Relaxed structures: I41/amd Sn(110) on Pm-3n Nb3Te(110)

6 cells of Sn(110) on 2 of Nb3Te(110), with [001] along [1-11]; the film is strained by +3.9% and −4.8% in the plane and +0.2% along its normal. The learned potential PET-MAD placed the film on the substrate, for up to three pairs of terminations. DFT then relaxed up to 6 Å on each side of the interface, with the rest of the substrate held and the rest of the film rigid, and the same atoms of each slab alone.

The interface (Nb48Sn36Te16), relaxed in r2SCAN+rVV10:
100
Lattice="5.2535 7.4296 0 -5.2535 7.4296 0 0 0 40.32" pbc="T T F"
Te 0.001 0.013 7.361
Te 0.001 7.442 7.361
Te -2.631 11.133 7.365
Te 2.622 11.133 7.365
Nb -0.004 4.557 8.336
Nb -2.624 6.591 8.336
Nb 2.63 6.591 8.336
Nb -0.004 11.987 8.336
Nb -1.311 1.857 9.278
Nb 1.315 1.858 9.28
Nb -1.311 9.287 9.278
Nb 1.315 9.288 9.28
Nb -2.626 4.691 10.119
Nb 2.628 4.691 10.119
Nb -0.001 6.457 10.116
Nb -0.001 13.887 10.116
Te 0.001 3.717 11.082
Te -2.627 7.431 11.082
Te 2.627 7.431 11.082
Te 0.001 11.147 11.082
Nb 0 0.93 11.981
Nb 0 8.36 11.981
Nb -2.626 10.214 11.98
Nb 2.627 10.214 11.98
Nb -3.94 5.572 12.921
Nb -1.313 5.572 12.921
Nb 1.313 5.572 12.921
Nb 3.94 5.572 12.921
Nb 0 2.786 13.849
Nb -2.627 8.358 13.849
Nb 2.627 8.358 13.849
Nb 0 10.216 13.849
Te 0 0 14.778
Te -2.627 3.715 14.778
Te 2.627 3.715 14.778
Te 0 7.43 14.778
Nb 0 4.644 15.707
Nb -2.627 6.501 15.707
Nb 2.627 6.501 15.707
Nb 0 12.073 15.707
Nb 1.311 1.864 16.629
Nb -1.314 9.286 16.629
Nb 1.318 9.287 16.628
Nb 3.938 9.285 16.628
Nb -0.003 13.926 17.548
Nb -2.623 4.64 17.564
Nb 2.626 4.642 17.564
Nb -0.001 6.503 17.562
Te -0.003 3.698 18.5
Te 2.621 7.442 18.518
Te -2.634 7.456 18.499
Te 0.002 11.134 18.48
Nb -0.007 0.965 19.399
Nb 0.003 8.409 19.406
Nb -2.63 10.186 19.436
Nb 2.625 10.161 19.433
Nb -1.313 5.588 20.233
Nb 1.332 5.555 20.291
Nb 3.936 5.567 20.267
Nb 1.315 12.994 20.279
Nb 0.015 2.835 21.291
Nb -2.612 8.312 21.327
Nb 0.025 10.333 21.275
Nb 2.629 8.283 21.412
Sn -2.571 3.724 22.123
Sn -0.01 7.449 22.077
Sn -5.192 7.509 22.101
Sn -2.604 11.1 22.207
Sn -0.041 4.855 23.309
Sn 0.093 12.339 23.373
Sn 0.917 9.41 24.133
Sn -2.022 8.233 24.248
Sn 3.243 7.55 24.301
Sn 0.157 1.966 24.916
Sn 2.467 4.818 25.15
Sn -2.656 5.415 25.059
Sn -2.107 9.756 26.898
Sn -1.376 3.596 26.953
Sn 0.449 6.073 27.026
Sn -4.037 7.373 26.976
Sn 2.102 8.556 27.031
Sn -0.462 12.341 27.119
Sn 0.853 3.03 29.073
Sn 2.604 5.506 29.073
Sn -1.773 6.745 29.073
Sn 4.356 7.983 29.073
Sn -0.022 9.221 29.073
Sn 1.729 11.698 29.073
Sn -0.466 4.873 31.215
Sn 1.285 7.35 31.215
Sn -3.093 8.588 31.215
Sn 3.036 9.826 31.215
Sn -1.342 11.065 31.215
Sn 0.409 13.541 31.215
Sn -0.022 1.793 33.168
Sn 1.729 4.27 33.168
Sn -2.649 5.508 33.168
Sn 3.48 6.746 33.168
Sn -0.898 7.984 33.168
Sn 0.853 10.461 33.168

The strained slab of I41/amd Sn(110) alone (Sn36), relaxed in r2SCAN+rVV10:
36
Lattice="5.2535 7.4296 0 -5.2535 7.4296 0 0 0 24" pbc="T T F"
Sn -1.913 3.078 6.742
Sn -0.164 5.555 6.74
Sn -4.545 6.791 6.742
Sn 1.586 8.034 6.74
Sn -2.794 9.268 6.74
Sn -1.04 11.743 6.745
Sn -0.024 1.847 8.759
Sn 1.725 4.325 8.759
Sn -2.659 5.55 8.758
Sn 3.475 6.802 8.76
Sn -0.909 8.028 8.757
Sn 0.845 10.503 8.762
Sn -1.026 4.146 10.934
Sn 0.725 6.623 10.933
Sn -3.648 7.87 10.934
Sn 2.476 9.099 10.936
Sn -1.897 10.347 10.934
Sn -0.147 12.824 10.935
Sn 0.969 3.161 13.026
Sn 2.72 5.638 13.026
Sn -1.658 6.876 13.026
Sn 4.471 8.114 13.026
Sn 0.094 9.353 13.026
Sn 1.845 11.829 13.026
Sn -0.351 5.005 15.168
Sn 1.401 7.481 15.168
Sn -2.977 8.719 15.168
Sn 3.152 9.958 15.168
Sn -1.226 11.196 15.168
Sn 0.525 13.672 15.168
Sn 0.093 1.925 17.121
Sn 1.845 4.401 17.121
Sn -2.533 5.639 17.121
Sn 3.596 6.878 17.121
Sn -0.782 8.116 17.121
Sn 0.969 10.592 17.121

The interface (Nb48Sn36Te16), relaxed in r2SCAN+rVV10:
100
Lattice="5.2535 7.4296 0 -5.2535 7.4296 0 0 0 40.32" pbc="T T F"
Te -0.001 0.01 6.737
Te -0.001 7.44 6.737
Nb -2.628 6.71 7.747
Nb 2.625 6.71 7.747
Nb 0 4.583 7.825
Nb 0 12.013 7.825
Nb -1.308 1.865 8.713
Nb 1.312 1.864 8.713
Nb -1.308 9.294 8.713
Nb 1.312 9.294 8.713
Nb -2.627 4.687 9.412
Nb 2.627 4.687 9.412
Nb -0.001 6.452 9.504
Nb -0.001 13.881 9.504
Te 0.001 3.719 10.518
Te -2.627 7.42 10.505
Te 2.627 7.42 10.505
Te 0.001 11.148 10.518
Nb 0 0.928 11.389
Nb 0 8.357 11.389
Nb -2.626 10.228 11.37
Nb 2.628 10.228 11.37
Nb -3.94 5.572 12.327
Nb -1.313 5.572 12.327
Nb 1.313 5.572 12.327
Nb 3.94 5.572 12.327
Nb 0 2.786 13.256
Nb -2.627 8.358 13.256
Nb 2.627 8.358 13.256
Nb 0 10.216 13.256
Te 0 0 14.184
Te -2.627 3.715 14.184
Te 2.627 3.715 14.184
Te 0 7.43 14.184
Nb 0 4.644 15.113
Nb -2.627 6.501 15.113
Nb 2.627 6.501 15.113
Nb 0 12.073 15.113
Nb 1.307 1.853 16.035
Nb -1.313 9.282 16.036
Nb 1.311 9.28 16.042
Nb 3.936 9.28 16.042
Nb -2.63 4.624 16.961
Nb 2.621 4.638 16.957
Nb 0.013 6.506 16.965
Nb -0.015 13.935 16.963
Te -0.014 3.683 17.905
Te -2.62 7.45 17.88
Te 2.634 7.452 17.928
Te -0.013 11.114 17.895
Nb -2.641 10.164 18.814
Nb 0 0.963 18.871
Nb 0.001 8.395 18.864
Nb 2.623 10.158 18.87
Nb 1.302 5.555 19.643
Nb 1.298 13.009 19.595
Nb -1.303 5.582 19.652
Nb -1.324 12.985 19.689
Nb -2.609 8.201 20.682
Nb -0.03 10.329 20.746
Nb -0.101 2.824 20.764
Nb 2.676 8.235 20.785
Te 2.545 3.687 21.506
Te -2.711 3.861 21.508
Sn -0.007 7.398 21.574
Sn 0.109 14.702 21.583
Sn -0.879 1.949 23.446
Sn 2.418 6.985 23.394
Sn -2.497 7.755 23.543
Sn -0.108 10.258 23.641
Sn -1.641 12.289 25.221
Sn -1.457 5.704 25.369
Sn 2.296 10.547 25.383
Sn 0.513 7.903 25.491
Sn 0.082 14.726 25.47
Sn -3.261 9.756 25.686
Sn 0.079 3.752 27.541
Sn 3.497 8.667 27.476
Sn 1.958 6.072 27.561
Sn -2.813 7.008 27.628
Sn 0.726 11.937 27.592
Sn -0.951 9.418 27.672
Sn -2.076 4.371 29.654
Sn -0.325 6.847 29.654
Sn -4.703 8.086 29.654
Sn 1.426 9.324 29.654
Sn -2.952 10.562 29.654
Sn -1.201 13.039 29.654
Sn -0.769 2.499 31.796
Sn 0.982 4.976 31.796
Sn -3.396 6.214 31.796
Sn 2.733 7.452 31.796
Sn -1.645 8.691 31.796
Sn 0.106 11.167 31.796
Sn -1.201 5.611 33.749
Sn 0.55 8.087 33.749
Sn -3.828 9.325 33.749
Sn 2.301 10.564 33.749
Sn -2.076 11.802 33.749
Sn -0.325 14.279 33.749
